Relaxed crystal structures

LuCuSn (P63/mmc), relaxed in r2SCAN:
{"group": "P6_3/mmc", "cell": {"a": 4.452, "c": 7.162}, "sites": [["Lu", "2a", 0, 0, 0], ["Cu", "2c", "1/3", "2/3", 0.25], ["Sn", "2d", "1/3", "2/3", 0.75]]}

Cs4Sn5 (I4mm), relaxed in r2SCAN:
{"group": "I4mm", "cell": {"a": 10.83, "c": 7.641}, "sites": [["Cs", "8d", 0.2873, 0, 0.557], ["Sn", "8c", 0.1368, 0.1368, 0.0102], ["Sn", "2a", 0, 0, 0.2862]]}
